Relaxed point defects in TbBiO2Cl2 (P4/nmm)

Each is one defect in a periodic cell, named by the atoms that it adds and removes. Nearby atoms may have rearranged, and its site needn't be the most stable one. Unless it was free, the lattice is the bulk crystal's, which may come from another functional.

Cl in place of one Bi atom (Bi15Cl33O32Tb16, charge -1, atomic moments summing to 0.9 μB), loosely relaxed in r2SCAN+rVV10:
96
Lattice="7.7851 7.7851 0 -7.7851 7.7851 0 0 0 13.961" pbc="T T T"
Cl -4.874 6.815 0.842
Cl 2.892 6.762 0.846
Cl -0.965 14.596 0.847
Cl -0.986 2.91 0.867
Cl -0.921 6.742 0.859
Cl -4.853 10.692 0.863
Cl -0.967 10.707 0.902
Cl 2.936 10.686 0.887
Tb -2.918 4.853 2.185
Tb 0.973 4.855 2.179
Tb -6.813 8.749 2.169
Tb 0.975 8.747 2.173
Tb -2.915 8.755 2.174
Tb 4.865 8.753 2.177
Tb -2.917 12.638 2.185
Tb 0.972 12.641 2.173
O 0.971 2.908 3.299
O 2.92 4.849 3.302
O -0.972 4.851 3.308
O -2.919 6.808 3.286
O 0.975 6.802 3.299
O 4.866 6.805 3.291
O -0.968 8.747 3.295
O 2.918 8.746 3.295
O -4.867 8.755 3.295
O 6.811 8.753 3.303
O -2.916 10.695 3.313
O 0.975 10.697 3.307
O 4.863 10.694 3.313
O -0.97 12.65 3.309
O 2.915 12.651 3.299
O 0.97 14.595 3.296
Bi -0.981 6.804 4.547
Bi 2.926 6.801 4.546
Bi -0.968 2.897 4.575
Bi -4.872 6.81 4.566
Bi -4.872 10.677 4.568
Bi -0.972 10.697 4.562
Bi 2.916 10.701 4.558
Bi -0.964 14.593 4.569
Cl -2.967 4.909 5.85
Cl 0.966 0.984 5.9
Cl 0.977 4.839 5.871
Cl -2.913 8.731 5.876
Cl 4.852 8.725 5.873
Cl 0.973 8.757 5.874
Cl -2.902 12.665 5.873
Cl 0.976 12.672 5.882
Cl -1.164 3.041 7.968
Cl -0.936 6.79 8.015
Cl 2.881 6.795 8.014
Cl -4.802 10.723 8.034
Cl -0.979 10.721 8.023
Cl 2.922 10.708 8.018
Cl -4.893 6.852 8.126
Cl 6.834 6.854 8.112
Bi 0.965 4.983 9.256
Bi -2.948 4.862 9.36
Bi -2.992 8.751 9.443
Bi 4.894 8.768 9.357
Bi 0.956 8.85 9.383
Bi -2.886 12.634 9.369
Bi 0.982 12.78 9.432
Cl 0.866 1.395 9.587
O 0.965 2.75 10.509
O -4.832 4.842 10.65
O -0.898 4.817 10.627
O 2.846 4.815 10.618
O 0.973 6.82 10.576
O 4.842 6.782 10.629
O 2.916 8.762 10.626
O -1 12.63 10.648
O -2.932 2.936 10.65
O -2.867 6.75 10.651
O -0.97 8.762 10.658
O 0.973 10.716 10.659
O -2.883 10.755 10.661
O 6.635 8.772 10.762
O 0.974 14.401 10.846
O -4.612 8.774 10.863
Tb -0.956 6.797 11.738
Tb 2.912 6.795 11.712
Tb -1.048 2.945 11.799
Tb -4.868 6.821 11.771
Tb -4.779 10.689 11.799
Tb -0.956 10.706 11.782
Tb 2.909 10.705 11.767
Tb -0.956 14.566 11.776
Cl 0.976 4.779 13.032
Cl 0.955 1.016 13.084
Cl -2.908 4.844 13.116
Cl 0.983 8.734 13.106
Cl 4.819 8.747 13.129
Cl -2.919 12.642 13.113
Cl -2.798 8.748 13.2
Cl 0.975 12.553 13.187

Cl in place of one Bi atom (Bi15Cl33O32Tb16, charge -3, atomic moments summing to 0.8 μB), loosely relaxed in r2SCAN+rVV10:
96
Lattice="7.7851 7.7851 0 -7.7851 7.7851 0 0 0 13.961" pbc="T T T"
Cl -0.938 2.906 0.863
Cl 2.904 2.921 0.863
Cl -4.83 6.777 0.859
Cl -1.022 6.839 0.924
Cl 2.968 6.814 0.93
Cl -0.96 10.68 0.909
Cl 2.906 10.704 0.912
Cl -0.992 14.576 0.862
Tb -2.921 4.858 2.167
Tb 0.979 4.868 2.169
Tb -6.806 8.736 2.151
Tb -2.9 8.74 2.161
Tb 0.974 8.739 2.184
Tb 4.851 8.737 2.162
Tb -2.916 12.635 2.169
Tb 0.977 12.617 2.151
O 0.975 14.568 3.247
O 0.98 2.906 3.276
O -0.972 4.846 3.288
O 2.924 4.839 3.297
O -2.915 6.8 3.297
O 0.973 6.796 3.307
O 4.868 6.792 3.294
O -4.853 8.749 3.26
O -0.966 8.745 3.322
O 2.915 8.741 3.312
O 6.809 8.74 3.258
O -2.909 10.688 3.295
O 0.975 10.685 3.315
O 4.86 10.69 3.285
O -0.965 12.629 3.287
O 2.916 12.632 3.288
Bi -0.959 2.892 4.518
Bi -4.874 6.799 4.543
Bi -4.865 10.68 4.544
Bi -0.963 14.576 4.542
Bi -0.978 6.799 4.571
Bi 2.934 6.795 4.574
Bi -0.973 10.695 4.568
Bi 2.921 10.694 4.561
Cl -6.797 8.697 5.716
Cl -2.989 4.923 5.803
Cl -2.904 8.71 5.843
Cl 4.835 8.669 5.814
Cl -2.878 12.664 5.814
Cl 0.978 4.787 5.876
Cl 0.981 8.722 5.868
Cl 0.983 12.658 5.853
Cl -1.44 3.034 7.704
Cl -0.948 6.781 8.02
Cl 2.923 6.773 8.029
Cl -0.913 10.666 8.013
Cl 2.876 10.67 8.013
Cl -4.519 10.776 7.955
Cl -1 14.533 8.041
Cl -4.87 6.828 8.064
Cl 0.577 1.869 8.647
Bi -2.969 4.901 9.406
Bi 0.98 8.735 9.409
Bi -3.005 8.771 9.428
Bi -2.875 12.643 9.387
Bi 0.965 12.773 9.433
Bi 1.016 4.665 9.523
Bi 4.948 8.724 9.486
O -1.013 4.83 10.618
O 4.834 10.734 10.639
O 3.002 4.839 10.663
O -4.855 4.862 10.674
O -2.905 6.781 10.676
O 0.995 6.752 10.668
O 4.86 6.771 10.685
O -0.938 8.729 10.677
O 2.929 8.732 10.681
O -2.848 10.713 10.654
O 0.99 10.686 10.658
O -0.968 12.626 10.674
O -4.692 8.792 10.78
O 0.966 14.45 10.789
O 6.593 8.765 10.886
O 1.009 3.204 11.11
Tb -0.958 6.772 11.739
Tb -4.91 6.874 11.735
Tb -0.99 2.89 11.822
Tb 2.926 6.776 11.772
Tb -4.8 10.663 11.833
Tb -0.938 10.688 11.763
Tb 2.921 10.704 11.757
Tb -0.931 14.616 11.774
Cl -2.896 4.831 13.148
Cl -6.79 8.695 13.168
Cl 0.987 8.736 13.164
Cl -2.848 8.767 13.186
Cl 4.767 8.778 13.219
Cl -2.906 12.619 13.159
Cl 0.974 12.564 13.191
Cl 0.966 5.078 13.276

Tb in place of one O atom (Bi16Cl32O31Tb17, charge +1), loosely relaxed in r2SCAN+rVV10:
96
Lattice="7.7851 7.7851 0 -7.7851 7.7851 0 0 0 13.961" pbc="T T T"
Cl -1.119 3.004 0.717
Cl 6.651 6.777 0.702
Cl -0.922 6.827 0.821
Cl 2.903 6.779 0.824
Cl -0.958 10.707 0.841
Cl -4.808 6.95 0.853
Cl -4.862 10.515 0.905
Cl 2.901 10.773 0.85
Tb 0.527 1.002 1.607
Tb -2.919 4.942 2.098
Tb 4.697 8.74 2.057
Tb 0.995 8.77 2.113
Tb -2.752 8.851 2.128
Tb -2.895 12.618 2.086
Tb 1.007 4.69 2.204
Tb 1.152 12.861 2.271
O -6.769 7.188 2.995
O 0.918 2.562 3.112
O 6.616 8.739 3.064
O 2.941 4.791 3.216
O 0.997 6.738 3.218
O 4.785 6.749 3.24
O -2.751 6.94 3.162
O 4.771 10.71 3.197
O 1.051 10.788 3.222
O -0.898 12.756 3.211
O -0.998 4.804 3.259
O 2.867 8.707 3.292
O -0.86 8.813 3.304
O -2.748 10.749 3.318
O -4.717 4.956 3.399
Bi -1.147 2.887 4.425
Bi -0.854 6.813 4.522
Bi 2.871 6.78 4.509
Bi 6.623 6.817 4.465
Tb -6.252 8.623 4.503
Bi 2.936 10.726 4.543
Bi -0.781 10.794 4.518
Bi -4.418 11.042 4.883
Bi -4.029 6.622 5.037
Cl 0.886 4.702 5.764
Cl 4.777 8.602 5.823
Cl 1.124 12.852 5.752
Cl 0.984 8.69 5.872
Cl -2.707 8.945 5.971
Cl -2.368 12.923 6.09
Cl -2.805 4.072 6.205
Cl 0.237 1.071 6.565
Cl 2.902 2.904 8.025
Cl -1.004 6.754 8.017
Cl 2.899 6.753 8.042
Cl -4.838 6.862 7.99
Cl 2.796 10.636 8.1
Cl -0.9 10.71 8.079
Cl -1.001 14.56 8.323
Cl -0.993 2.99 8.374
Bi -2.921 4.873 9.429
Bi 0.965 4.888 9.427
Bi 4.853 4.87 9.423
Bi -2.915 8.759 9.414
Bi 0.965 8.766 9.406
Bi 4.823 8.753 9.45
Bi 0.953 12.624 9.427
Bi 0.964 0.98 9.484
O 0.985 2.938 10.699
O -0.998 4.909 10.7
O 2.915 4.861 10.666
O -6.799 6.803 10.69
O -2.924 6.827 10.653
O 0.956 6.8 10.691
O 4.822 6.795 10.691
O 2.892 8.749 10.673
O -4.847 8.757 10.677
O -0.98 8.755 10.66
O 6.766 8.759 10.7
O -2.919 10.694 10.653
O 0.954 10.699 10.682
O 4.813 10.713 10.682
O -0.984 12.617 10.695
O 2.901 12.655 10.67
Tb -1.006 2.95 11.74
Tb -0.991 14.571 11.746
Tb -4.854 6.797 11.793
Tb -0.986 6.837 11.809
Tb 2.886 6.802 11.808
Tb -4.847 10.712 11.789
Tb -0.988 10.683 11.804
Tb 2.888 10.714 11.803
Cl 0.924 0.976 12.923
Cl -2.975 4.941 13.095
Cl -2.87 8.772 13.095
Cl 0.989 8.78 13.112
Cl 4.775 8.784 13.088
Cl -2.995 12.557 13.113
Cl 1.016 4.797 13.157
Cl 0.99 12.708 13.161

Tb in place of one O atom (Bi16Cl32O31Tb17, charge +3), loosely relaxed in r2SCAN+rVV10:
96
Lattice="7.7851 7.7851 0 -7.7851 7.7851 0 0 0 13.961" pbc="T T T"
Cl -1.014 2.965 0.815
Cl -0.924 6.827 0.803
Cl 2.913 6.834 0.837
Cl 6.748 6.827 0.804
Cl -0.947 10.751 0.815
Cl 2.912 10.752 0.847
Cl -4.873 7.042 0.937
Cl -4.874 10.61 0.873
Tb 0.781 1.003 1.946
Tb -2.739 8.789 1.947
Tb -2.915 4.9 2.123
Tb 0.998 4.859 2.115
Tb 4.831 4.859 2.116
Tb 1.008 8.776 2.057
Tb 4.819 8.777 2.057
Tb 0.956 12.683 2.122
O 1.086 2.83 3.206
O -0.946 4.854 3.228
O 0.998 6.833 3.224
O 4.829 6.834 3.224
O -6.808 6.906 3.163
O -2.937 6.907 3.162
O -0.93 8.779 3.161
O 2.914 8.794 3.239
O 6.758 8.779 3.16
O -3.042 10.616 3.206
O -1.011 12.639 3.23
O -2.923 2.944 3.256
O -4.872 4.889 3.279
O 2.914 4.913 3.3
O 0.965 10.729 3.256
Tb -4.872 6.854 4.311
Bi -0.938 2.884 4.45
Bi -0.916 6.87 4.44
Bi 6.744 6.872 4.441
Bi 2.915 10.666 4.411
Bi 2.915 6.884 4.526
Bi -1.016 10.668 4.451
Bi 2.915 3.197 4.689
Cl -6.656 8.657 5.622
Cl -3.086 8.656 5.627
Cl 1.013 4.883 5.842
Cl 4.813 4.883 5.842
Cl 0.885 8.756 5.789
Cl 4.94 8.758 5.789
Cl -2.441 4.809 5.934
Cl 0.484 12.595 5.935
Bi -4.87 5.196 6.964
Cl 2.907 10.297 7.877
Cl 2.91 3.025 8.04
Cl 2.909 6.817 8.045
Cl -4.877 7.499 8.017
Cl -0.936 2.898 8.079
Cl -0.998 6.899 8.071
Cl 6.812 6.898 8.07
Cl -1.032 10.682 8.077
Bi 0.985 4.923 9.418
Bi 4.829 4.923 9.417
Bi 0.951 8.766 9.422
Bi 4.861 8.767 9.422
Bi 0.896 1.105 9.476
Bi -2.863 4.913 9.538
Bi -2.868 8.891 9.478
Bi 0.892 12.698 9.536
O -1.006 1.031 10.715
O -2.936 2.972 10.679
O 0.949 3.004 10.706
O -4.879 4.923 10.655
O -0.973 4.917 10.721
O 2.907 4.917 10.656
O 0.962 6.843 10.682
O 4.853 6.844 10.681
O -6.831 6.864 10.674
O -2.926 6.863 10.676
O -4.878 8.843 10.713
O -0.967 8.815 10.716
O 2.907 8.804 10.664
O -2.921 10.79 10.706
O 0.964 10.756 10.678
O -0.997 12.701 10.72
Tb -0.993 2.971 11.831
Tb 2.907 2.988 11.818
Tb -4.878 6.888 11.78
Tb -0.971 6.87 11.818
Tb 2.908 6.862 11.798
Tb 6.786 6.87 11.817
Tb 2.907 10.746 11.796
Tb -0.978 10.756 11.83
Cl 0.913 1.012 13.087
Cl 1.004 4.872 13.144
Cl 4.817 4.872 13.144
Cl -2.986 4.962 13.148
Cl -2.88 8.798 13.088
Cl 0.992 8.808 13.109
Cl 4.827 8.807 13.108
Cl 1.02 12.747 13.147

Tb in place of one O atom (Bi16Cl32O31Tb17, charge +5), loosely relaxed in r2SCAN+rVV10:
96
Lattice="7.7851 7.7851 0 -7.7851 7.7851 0 0 0 13.961" pbc="T T T"
Cl -0.926 6.819 0.826
Cl 2.942 6.84 0.802
Cl -0.926 10.697 0.826
Cl 2.942 10.677 0.802
Cl -0.841 2.926 0.914
Cl -0.841 14.591 0.914
Cl -4.947 6.945 1.065
Cl -4.947 10.571 1.066
Tb -2.792 4.811 2.026
Tb 1.056 4.97 2.002
Tb 1.018 8.758 1.996
Tb 1.056 12.547 2.002
Tb -2.791 12.706 2.026
Tb -2.723 8.758 2.105
Tb 4.922 8.758 2.06
Tb 0.962 0.973 2.19
O -2.88 2.909 3.241
O -0.817 4.802 3.211
O 2.982 4.978 3.162
O -2.853 6.759 3.218
O 1.016 6.842 3.196
O 4.905 6.823 3.241
O -0.891 8.758 3.24
O 2.95 8.758 3.189
O 1.016 10.674 3.196
O -2.852 10.758 3.217
O 2.981 12.539 3.162
O -0.817 12.715 3.211
O -0.952 0.973 3.265
O 1.424 2.354 3.878
O -6.361 7.377 3.878
Bi -1.018 2.932 4.507
Bi -0.795 6.795 4.482
Bi 6.767 6.799 4.507
Bi 2.947 6.966 4.506
Bi 2.947 10.551 4.506
Bi -0.795 10.721 4.481
Bi 3.292 3.527 4.656
Bi -4.494 6.204 4.656
Cl -3.034 8.759 5.574
Tb -5.756 8.758 5.66
Cl 1.029 4.937 5.8
Cl 0.993 8.758 5.812
Cl 4.667 8.758 5.827
Cl 1.029 12.579 5.8
Cl -2.76 4.654 5.939
Cl 5.025 5.077 5.939
Cl -0.239 0.973 6.51
Cl 2.698 2.752 7.713
Cl -5.087 6.98 7.713
Cl 2.894 6.818 8.036
Cl -1.022 6.856 7.96
Cl -1.022 10.66 7.96
Cl 2.894 10.698 8.036
Cl -1.105 3.15 8.186
Cl -1.105 14.366 8.186
Bi -2.955 4.853 9.433
Bi 0.896 4.912 9.414
Bi 4.83 4.878 9.433
Bi -2.928 8.758 9.4
Bi 0.935 8.758 9.363
Bi 4.777 8.758 9.424
Bi 0.895 12.604 9.414
Bi 0.873 0.973 9.507
O 0.918 6.826 10.639
O -2.981 6.863 10.65
O -4.941 8.758 10.611
O -1.024 8.758 10.607
O -2.981 10.654 10.65
O 0.918 10.69 10.639
O 0.916 2.934 10.654
O 2.857 4.84 10.65
O -1.028 4.905 10.685
O 4.816 6.782 10.671
O 2.896 8.758 10.651
O 6.735 8.758 10.686
O 4.816 10.734 10.671
O -1.029 12.611 10.685
O 2.857 12.677 10.65
O 0.915 14.582 10.654
Tb -1.016 2.929 11.781
Tb 2.863 2.902 11.765
Tb -4.922 6.829 11.765
Tb -1.031 6.845 11.767
Tb 2.862 6.795 11.755
Tb 6.768 6.803 11.781
Tb -1.03 10.671 11.767
Tb 2.862 10.721 11.755
Cl 0.963 0.973 13.086
Cl 1.007 4.849 13.121
Cl 0.947 8.758 13.065
Cl 4.935 8.758 13.141
Cl 1.007 12.668 13.121
Cl -2.955 4.921 13.152
Cl -2.96 8.758 13.164
Cl -2.955 12.595 13.152

Tb in place of one O atom (Bi16Cl32O31Tb17, charge -1), loosely relaxed in r2SCAN+rVV10:
96
Lattice="7.7851 7.7851 0 -7.7851 7.7851 0 0 0 13.961" pbc="T T T"
Cl -0.589 6.7 0.585
Cl -1.11 2.952 0.679
Cl 6.685 6.73 0.727
Cl 2.928 6.788 0.752
Cl -4.998 6.94 0.832
Cl 2.921 10.742 0.814
Cl -4.812 10.491 0.878
Cl -1.036 10.69 0.856
Tb 0.552 0.952 1.659
Tb -2.936 4.83 2.018
Tb 0.948 4.73 2.097
Tb 4.655 8.714 2.07
Tb 0.92 8.781 2.115
Tb -2.931 12.599 2.139
Tb -2.889 8.84 2.265
Tb 1.132 12.919 2.36
O -2.455 6.789 2.625
O 0.939 2.575 3.042
O 2.845 4.841 3.126
O 0.974 6.76 3.105
O 6.592 8.718 3.058
O -0.989 4.685 3.217
O -6.803 7.249 3.202
O 2.819 8.766 3.241
O 4.771 10.662 3.21
O 1.002 10.813 3.211
O -0.93 12.782 3.249
O -4.712 4.958 3.327
O 4.746 6.751 3.277
O -0.947 8.838 3.328
O -2.839 10.826 3.442
Bi -1.191 2.87 4.436
Bi -1.054 6.786 4.409
Bi 2.774 6.82 4.477
Bi 6.641 6.85 4.475
Tb -6.069 8.921 4.524
Bi 2.882 10.815 4.518
Bi -0.848 10.798 4.567
Bi -3.94 7.027 4.954
Bi 3.236 3.701 5.057
Cl 1.1 12.701 5.755
Cl 0.752 4.694 5.851
Cl 4.77 8.64 5.864
Cl 0.96 8.744 5.889
Cl -2.788 4.323 6.051
Cl -2.142 12.79 6.249
Cl -2.868 9.164 6.275
Cl 0.344 0.898 6.542
Cl 2.916 6.72 8.043
Cl 2.835 2.977 8.078
Cl -1.019 6.782 8.051
Cl 2.869 10.661 8.103
Cl -4.867 6.815 8.156
Cl -0.826 10.661 8.168
Cl -1.022 2.955 8.286
Cl -0.987 14.558 8.378
Bi -2.92 4.852 9.425
Bi 0.982 4.856 9.425
Bi -2.9 8.725 9.427
Bi 4.839 8.749 9.438
Bi 0.98 8.754 9.406
Bi -2.91 12.631 9.436
Bi 0.981 12.612 9.441
Bi -6.815 8.722 9.483
O 0.989 2.914 10.666
O 2.928 4.84 10.655
O -0.989 4.875 10.695
O -2.915 6.804 10.663
O 0.98 6.782 10.698
O 4.833 6.772 10.688
O -4.85 8.741 10.694
O -0.957 8.739 10.663
O 2.918 8.734 10.672
O 6.771 8.743 10.695
O -2.904 10.674 10.676
O 0.981 10.682 10.678
O 4.835 10.697 10.687
O -0.97 12.599 10.711
O 2.916 12.633 10.692
O 0.982 14.569 10.722
Tb -0.98 2.921 11.743
Tb -4.849 6.787 11.805
Tb -0.965 6.813 11.793
Tb 2.907 6.783 11.807
Tb -4.836 10.685 11.793
Tb -0.967 10.666 11.821
Tb 2.904 10.691 11.817
Tb -0.992 14.553 11.764
Cl 0.9 0.982 12.938
Cl 1.126 4.645 13.085
Cl -2.981 4.954 13.091
Cl -2.851 8.658 13.123
Cl 4.817 8.746 13.067
Cl 1.025 8.867 13.072
Cl -2.976 12.553 13.096
Cl 0.963 12.635 13.142

Tb in place of one O atom (Bi16Cl32O31Tb17, charge -3), loosely relaxed in r2SCAN+rVV10:
96
Lattice="7.7851 7.7851 0 -7.7851 7.7851 0 0 0 13.961" pbc="T T T"
Cl -0.658 6.771 0.625
Cl -1.161 2.939 0.689
Cl 6.656 6.764 0.714
Cl 2.907 6.865 0.737
Cl -0.886 10.696 0.727
Cl 2.936 10.652 0.745
Cl -4.979 6.986 0.804
Cl -4.86 10.509 0.786
Tb 0.546 0.974 1.634
Tb -2.997 4.828 2.051
Tb 4.787 4.884 2.094
Tb -2.874 8.785 2.085
Tb 0.917 8.769 2.137
Tb 4.684 8.762 2.133
Tb 0.974 4.736 2.222
Tb 1 12.86 2.283
O -2.531 6.771 2.709
O 0.927 2.636 2.954
O -2.736 10.753 3.005
O 2.904 4.962 3.13
O -6.93 7.161 3.082
O 2.935 12.61 3.146
O -1.035 4.704 3.237
O 0.913 6.788 3.183
O 4.771 6.839 3.246
O 6.645 8.798 3.153
O 0.951 10.77 3.165
O -0.97 8.803 3.324
O 2.814 8.759 3.261
O 4.749 10.686 3.263
O -1.031 12.781 3.268
Bi -1.261 2.976 4.53
Bi 2.749 6.723 4.46
Bi -1.156 6.83 4.472
Bi 6.587 6.816 4.488
Tb -6.422 8.899 4.469
Bi 2.762 10.826 4.466
Bi -1.059 10.726 4.551
Bi -4.055 7.436 4.942
Bi -3.982 10.352 5.127
Cl 0.942 4.693 5.741
Cl 0.966 12.813 5.729
Cl 1.037 8.786 5.879
Cl 4.771 8.797 5.902
Cl -2.842 4.6 5.98
Cl 4.962 5.314 6.049
Cl 0.341 0.912 6.678
Cl -1.958 8.681 6.96
Cl 2.855 6.784 8.099
Cl -4.792 10.636 8.115
Cl 2.874 10.736 8.094
Cl -0.8 11.067 8.128
Cl -0.762 6.4 8.167
Cl -4.818 6.82 8.178
Cl -1.052 2.997 8.262
Cl -1.036 14.489 8.314
Bi -2.895 4.847 9.446
Bi 0.997 4.83 9.431
Bi 0.991 8.739 9.369
Bi 4.859 8.747 9.4
Bi -2.887 12.633 9.449
Bi 0.993 12.646 9.432
Bi -6.775 8.725 9.529
Bi -2.916 8.732 9.472
O -0.917 8.741 10.632
O 2.901 8.746 10.619
O 0.988 10.705 10.648
O 0.993 2.874 10.721
O -4.839 4.848 10.724
O -0.952 4.841 10.746
O 2.959 4.846 10.715
O -2.879 6.773 10.704
O 1.001 6.781 10.666
O 4.841 6.81 10.678
O 6.773 8.742 10.654
O -2.879 10.701 10.715
O 4.846 10.681 10.689
O -0.967 12.633 10.746
O -6.802 6.809 10.751
O -4.872 8.737 10.789
Tb -0.983 2.897 11.774
Tb -4.834 6.769 11.833
Tb -0.926 6.808 11.797
Tb 2.919 6.799 11.797
Tb 6.786 6.796 11.78
Tb -4.83 10.709 11.828
Tb -0.931 10.672 11.808
Tb 2.909 10.684 11.797
Cl 0.833 0.971 12.946
Cl 4.834 8.733 13.028
Cl 1.039 8.808 13.003
Cl 1.077 4.712 13.113
Cl -2.969 4.955 13.121
Cl -2.815 8.69 13.09
Cl -2.97 12.593 13.114
Cl 1.015 12.682 13.135

Tb in place of one O atom (Bi16Cl32O31Tb17, charge +2, atomic moments summing to 0.6 μB), loosely relaxed in r2SCAN+rVV10:
96
Lattice="7.7851 7.7851 0 -7.7851 7.7851 0 0 0 13.961" pbc="T T T"
Cl -1.025 2.97 0.805
Cl -0.944 6.835 0.797
Cl 2.912 6.85 0.824
Cl 6.766 6.834 0.797
Cl -0.937 10.755 0.806
Cl 2.911 10.756 0.842
Cl -4.874 6.969 0.887
Cl -4.874 10.635 0.852
Tb 0.834 1.007 1.99
Tb -2.795 8.792 1.991
Tb -2.934 4.911 2.13
Tb 0.967 4.883 2.094
Tb 4.859 4.883 2.094
Tb 0.999 8.779 2.075
Tb 4.825 8.78 2.074
Tb 0.973 12.695 2.131
O 0.97 2.895 3.172
O -0.978 4.881 3.228
O 2.913 4.868 3.227
O 0.996 6.829 3.218
O 4.829 6.829 3.217
O -6.816 6.906 3.173
O -2.933 6.906 3.174
O -0.938 8.776 3.171
O 2.913 8.784 3.245
O 6.762 8.777 3.17
O -2.929 10.68 3.173
O -0.983 12.665 3.23
O -2.934 2.949 3.254
O -4.874 4.905 3.296
O 0.973 10.732 3.255
Tb -4.875 6.932 4.269
Bi -0.943 2.905 4.449
Bi 2.913 10.648 4.416
Bi 2.914 2.965 4.464
Bi 2.913 6.784 4.519
Bi -0.909 6.865 4.455
Bi 6.734 6.865 4.455
Bi -1.016 10.689 4.451
Cl -6.718 8.671 5.683
Cl -3.03 8.671 5.684
Cl 0.996 4.878 5.808
Cl 4.829 4.878 5.809
Cl 0.911 8.747 5.797
Cl 4.914 8.749 5.797
Cl -2.441 4.808 5.97
Cl 0.486 12.596 5.966
Bi -4.869 5.274 6.923
Cl 2.908 10.328 7.919
Cl 2.91 6.81 8.049
Cl -4.877 7.527 8.038
Cl -0.937 2.895 8.094
Cl 2.909 3.032 8.072
Cl -0.992 6.899 8.09
Cl 6.81 6.898 8.089
Cl -1.028 10.681 8.093
Bi 0.988 4.918 9.413
Bi 4.829 4.918 9.413
Bi 0.955 8.764 9.422
Bi 4.862 8.764 9.422
Bi 0.899 1.11 9.486
Bi -2.874 4.907 9.533
Bi -2.867 8.895 9.488
Bi 0.905 12.692 9.531
O -1.005 1.029 10.725
O -2.937 2.964 10.68
O 0.949 3.006 10.719
O -4.877 4.917 10.663
O -0.974 4.912 10.719
O 2.908 4.917 10.661
O 0.964 6.84 10.684
O 4.854 6.84 10.683
O -6.824 6.86 10.678
O -2.929 6.86 10.679
O -4.877 8.842 10.728
O -0.964 8.814 10.726
O 2.909 8.798 10.668
O 0.968 10.749 10.68
O -2.917 10.792 10.719
O -0.993 12.697 10.718
Tb -0.996 2.971 11.838
Tb 2.908 2.988 11.825
Tb -4.877 6.884 11.793
Tb -0.973 6.864 11.818
Tb 2.909 6.859 11.802
Tb 6.791 6.864 11.817
Tb 2.909 10.739 11.801
Tb -0.971 10.757 11.839
Cl 0.922 1.013 13.099
Cl -2.974 4.944 13.129
Cl 0.997 4.885 13.136
Cl 4.823 4.884 13.136
Cl -2.888 8.799 13.1
Cl 0.992 8.804 13.109
Cl 4.827 8.804 13.108
Cl 1.008 12.729 13.129

Tb in place of one O atom (Bi16Cl32O31Tb17, charge +4, atomic moments summing to 0.8 μB), loosely relaxed in r2SCAN+rVV10:
96
Lattice="7.7851 7.7851 0 -7.7851 7.7851 0 0 0 13.961" pbc="T T T"
Cl -1.001 2.98 0.818
Cl 2.91 6.849 0.817
Cl -0.973 6.865 0.828
Cl 6.794 6.865 0.828
Cl -0.963 10.765 0.819
Cl 2.91 10.795 0.838
Cl -4.874 6.982 0.853
Cl -4.876 10.599 0.915
Tb 0.816 1.045 1.964
Tb -2.782 8.83 1.964
Tb 0.987 8.827 2.03
Tb 4.832 8.827 2.03
Tb 0.975 4.907 2.112
Tb 4.843 4.907 2.112
Tb -2.958 4.992 2.155
Tb 0.992 12.777 2.156
O -1.014 1.051 3.166
O 1.051 2.901 3.227
O -2.931 2.988 3.228
O -0.981 4.931 3.224
O 0.983 6.884 3.211
O 4.834 6.884 3.212
O -6.656 7.019 3.22
O -3.094 7.018 3.221
O -0.953 8.837 3.166
O 2.909 8.799 3.183
O -3.018 10.686 3.227
O 0.965 10.774 3.228
O -0.986 12.717 3.224
O 2.908 4.964 3.285
O -4.876 4.924 3.365
Bi -0.937 2.959 4.433
Bi -0.903 6.965 4.444
Bi 6.72 6.965 4.444
Bi -1.029 10.745 4.433
Bi 2.909 10.674 4.351
Bi 2.908 6.917 4.486
Tb -4.876 6.807 4.584
Bi 2.909 3.263 4.712
Cl -6.689 8.791 5.676
Cl -3.063 8.791 5.676
Cl 0.983 4.926 5.841
Cl 4.836 4.926 5.84
Cl -2.657 5.076 5.814
Cl 0.817 8.75 5.766
Cl 5.003 8.748 5.766
Cl 0.696 12.863 5.812
Bi 2.912 12.314 7.192
Cl -4.874 7.133 7.755
Cl 2.911 9.865 7.771
Cl -1.006 2.953 8.044
Cl 2.911 2.976 8.018
Cl -0.957 10.739 8.043
Cl 2.911 6.726 8.074
Cl -0.986 6.837 8.081
Cl 6.806 6.837 8.081
Bi 0.933 1.048 9.429
Bi 1.008 4.897 9.409
Bi 4.815 4.896 9.408
Bi -2.894 8.834 9.429
Bi 0.914 8.708 9.481
Bi 4.91 8.708 9.481
Bi -2.784 4.911 9.59
Bi 0.823 12.696 9.589
O -4.873 4.899 10.649
O -4.873 8.771 10.633
O -0.964 0.997 10.705
O -2.917 2.949 10.677
O 0.963 2.946 10.662
O -0.948 4.894 10.748
O 2.912 4.88 10.666
O -6.832 6.848 10.68
O -2.914 6.849 10.68
O 0.957 6.81 10.713
O 4.866 6.809 10.712
O -0.997 8.782 10.705
O 2.912 8.777 10.684
O -2.923 10.731 10.663
O 0.956 10.735 10.677
O -1.013 12.679 10.746
Tb -0.961 2.931 11.841
Tb 2.912 2.934 11.786
Tb -4.873 6.842 11.796
Tb 2.912 6.83 11.82
Tb -0.999 10.717 11.842
Tb 2.912 10.733 11.797
Tb -0.972 6.856 11.858
Tb 6.795 6.855 11.858
Cl 0.947 1.018 13.07
Cl -2.952 4.942 13.132
Cl 1.006 4.853 13.142
Cl 4.815 4.854 13.142
Cl -2.911 8.804 13.07
Cl 0.972 8.807 13.1
Cl 4.85 8.807 13.1
Cl 0.988 12.727 13.132
